Relaxed point defects in Co3Ge5Si (C2/m)

Each is one defect in a periodic cell, named by the atoms that it adds and removes. Nearby atoms may have rearranged, and its site needn't be the most stable one. Unless it was free, the lattice is the bulk crystal's, which may come from another functional.

One Co vacancy (Co23Ge40Si8, net moment 5.8 μB), relaxed in r2SCAN:
71
Lattice="4.2775 -7.9682 -7.3036 -8.5551 0 14.6072 -1.4897 0 -14.5998" pbc="T T T"
Ge 1.697 -6.323 -16.95
Ge -1.469 -5.709 -14.593
Ge -1.479 -2.265 -14.587
Co -0.593 -3.989 -13.351
Si -1.95 0 -12.367
Ge 0.37 -5.72 -12.17
Ge -2.431 -4.002 -11.909
Co 1.346 -3.979 -11.035
Ge -2.62 -6.318 -9.77
Ge 2.413 -5.655 -9.77
Co -2.492 -3.996 -9.585
Si -0.294 -3.953 -9.557
Ge -2.581 -1.645 -9.646
Ge -0.833 -1.563 -7.513
Ge -3.052 -3.953 -7.39
Ge -0.721 -6.218 -7.288
Ge -5.756 -5.703 -7.283
Co -0.747 -3.947 -7.342
Ge -5.746 -2.259 -7.29
Co -5.742 0 -7.304
Ge -3.32 0 -7.309
Ge 1.564 -3.962 -7.237
Co -4.871 -3.979 -6.047
Si -1.206 -3.967 -5.111
Si -6.205 0 -5.081
Co 0.988 -3.978 -5.031
Co -4.004 0 -5.047
Ge -3.908 -2.248 -4.866
Ge 1.128 -6.239 -4.846
Ge -3.935 -5.718 -4.844
Ge -1.666 0 -4.653
Ge -6.709 -3.966 -4.606
Co -2.931 -3.989 -3.731
Ge 0.939 -3.97 -2.68
Ge -4.103 0 -2.687
Ge -1.85 -5.652 -2.477
Ge -1.865 -2.313 -2.466
Ge -6.897 -1.65 -2.467
Co -6.77 -3.972 -2.282
Si -4.571 -4.015 -2.254
Co -1.766 0 -2.321
Co -0.845 -3.987 -1.197
Co -5.857 0 -1.161
Ge -5.11 -6.406 -0.21
Ge -7.33 -4.015 -0.086
Ge -2.307 0 -0.114
Co -5.024 -4.021 -0.038
Ge -4.999 -1.75 0.015
Co -10.034 0 0.005
Ge -2.713 -4.006 0.067
Ge -7.723 0 0.118
Co -4.128 0 1.258
Si -5.484 -4.001 2.192
Co -3.29 -3.991 2.273
Co -8.314 0 2.34
Ge -3.208 -6.235 2.411
Ge -8.213 -2.25 2.46
Ge -3.149 -1.73 2.457
Ge -5.975 0 2.711
Co -2.144 0 3.655
Ge -3.338 -3.998 4.624
Ge -6.127 -2.317 4.827
Ge -8.455 0 4.754
Co -6.017 0 5.021
Si -3.821 0 5.082
Co -5.122 -3.982 6.107
Ge -6.581 0 7.216
Co -8.404 0 8.529
Ge -7.486 -1.734 9.715
Co -6.49 0 10.846
Si -8.118 0 12.359

One Ge vacancy (Co24Ge39Si8, net moment 6 μB), relaxed in r2SCAN:
71
Lattice="4.2775 -7.9682 -7.3036 -8.5551 0 14.6072 -1.4897 0 -14.5998" pbc="T T T"
Si 2.292 -7.967 -19.722
Ge 1.685 -6.222 -17.021
Ge 0.811 -7.939 -14.499
Co -0.469 -3.982 -13.199
Si -1.966 -7.957 -12.391
Co 0.235 -7.916 -12.301
Ge 0.431 -5.706 -12.044
Ge 2.591 -7.933 -11.878
Ge -2.381 -4.004 -11.911
Co -3.517 -0.037 -10.801
Ge 0.215 -7.946 -9.942
Ge -2.638 -6.387 -9.771
Ge 2.518 -5.681 -9.655
Ge -2.587 -1.809 -9.702
Co -2.489 -4.073 -9.583
Co 2.565 -7.932 -9.526
Si -0.287 -4 -9.512
Co -1.638 -0.025 -8.545
Ge -3.103 -4.051 -7.39
Ge -3.509 -7.927 -7.302
Ge 2.019 -7.927 -7.297
Ge -0.745 -6.26 -7.3
Co -0.745 -4.026 -7.3
Ge -0.745 -1.756 -7.3
Ge 1.613 -4.051 -7.21
Co -4.839 -3.838 -5.975
Co -4.054 -7.932 -5.074
Si -1.203 -4 -5.088
Co 0.999 -4.073 -5.017
Ge -4.008 -5.681 -4.945
Ge 1.149 -6.387 -4.829
Ge -3.897 -2.181 -4.813
Ge -1.705 -7.946 -4.658
Ge -6.693 -4.008 -4.629
Co -2.914 -3.944 -3.667
Ge -4.08 -7.933 -2.722
Ge 0.891 -4.004 -2.689
Ge -1.92 -5.706 -2.556
Ge -1.898 -2.2 -2.488
Ge -6.943 -1.643 -2.444
Co -1.724 -7.916 -2.299
Co -6.818 -3.964 -2.275
Si 0.476 -7.957 -2.209
Si -4.617 -3.978 -2.235
Co -1.021 -3.982 -1.401
Co -5.846 -0.028 -1.172
Ge -2.301 -7.939 -0.101
Ge -7.336 -3.992 -0.062
Co 0 -7.885 0
Ge -5.022 -6.268 0.004
Ge 0 -5.549 0
Co -5.022 -4.005 0.004
Ge 0 -2.447 0
Ge -5.022 -1.762 0.004
Co 0 -0.211 0
Ge -2.709 -3.992 0.07
Co -4.199 -0.028 1.18
Si -5.428 -3.978 2.242
Co -3.227 -3.964 2.282
Ge -3.175 -6.222 2.421
Ge -8.146 -2.2 2.495
Ge -3.102 -1.643 2.451
Co -7.131 -3.944 3.675
Ge -3.352 -4.008 4.637
Ge -6.147 -2.181 4.821
Si -3.782 -7.967 5.122
Co -5.205 -3.838 5.982
Ge -4.278 -2.241 7.304
Co -8.407 -0.025 8.552
Ge -7.458 -1.809 9.709
Co -6.528 -0.037 10.809

One Si vacancy (Co24Ge40Si7, net moment 8.5 μB), relaxed in r2SCAN:
71
Lattice="4.2775 -7.9682 -7.3036 -8.5551 0 14.6072 -1.4897 0 -14.5998" pbc="T T T"
Ge 1.63 -6.163 -17.123
Ge -1.5 -5.708 -14.568
Ge -1.455 -2.208 -14.539
Co -0.618 -3.983 -13.316
Ge 0.331 -5.736 -12.159
Ge -2.456 -3.996 -11.875
Co 1.284 -4.021 -11.018
Co -3.703 0 -10.816
Ge -2.647 -1.805 -9.819
Ge -2.603 -6.391 -9.735
Ge 2.408 -5.657 -9.737
Co -2.527 -4.081 -9.545
Si -0.33 -4.05 -9.516
Co -1.746 0 -8.599
Ge -3.077 -4.048 -7.356
Ge -0.614 -6.259 -7.251
Co -0.757 -4.001 -7.281
Ge -5.778 -2.26 -7.264
Ge -0.809 -1.722 -7.339
Ge -5.732 -5.76 -7.235
Ge 1.552 -3.963 -7.185
Ge -3.523 0 -7.221
Co -4.895 -3.986 -6.012
Si -6.234 0 -5.101
Si -1.238 -3.973 -5.049
Co 0.952 -3.962 -4.981
Co -4.044 0 -5.012
Ge -3.947 -2.232 -4.856
Ge 1.268 -6.205 -4.79
Ge -3.943 -5.735 -4.815
Ge -6.733 -3.972 -4.571
Ge -1.703 0 -4.641
Co -2.994 -3.948 -3.714
Ge -4.037 0 -2.652
Ge 0.899 -3.966 -2.636
Ge -1.901 -5.596 -2.444
Ge -1.87 -2.311 -2.433
Ge -6.881 -1.577 -2.431
Co -1.719 0 -2.337
Co -6.804 -3.888 -2.241
Si -4.607 -3.918 -2.212
Co -0.857 -3.965 -1.119
Co -5.75 0 -1.135
Co -9.863 0 -0.204
Ge -7.354 -3.92 -0.052
Ge -5.086 -6.246 -0.035
Co -5.035 -3.968 0.023
Ge -2.069 0 -0.048
Ge -2.725 -4.005 0.119
Ge -4.891 -1.709 0.053
Ge -7.637 0 0.159
Co -3.885 0 1.269
Si -5.516 -3.995 2.254
Co -3.325 -4.006 2.322
Ge -3.213 -6.24 2.415
Co -7.934 0 2.428
Ge -8.221 -2.233 2.488
Ge -3.009 -1.763 2.514
Ge -5.707 0 2.61
Ge -8.526 0 4.608
Ge -3.379 -4.002 4.667
Ge -6.179 -2.372 4.86
Co -6.152 0 4.873
Si -3.935 0 5.058
Co -5.134 -4.003 6.184
Ge -6.654 0 7.109
Co -4.337 0 7.279
Co -8.45 0 8.497
Ge -7.491 -1.728 9.719
Co -6.484 0 10.792
Si -8.072 0 12.276
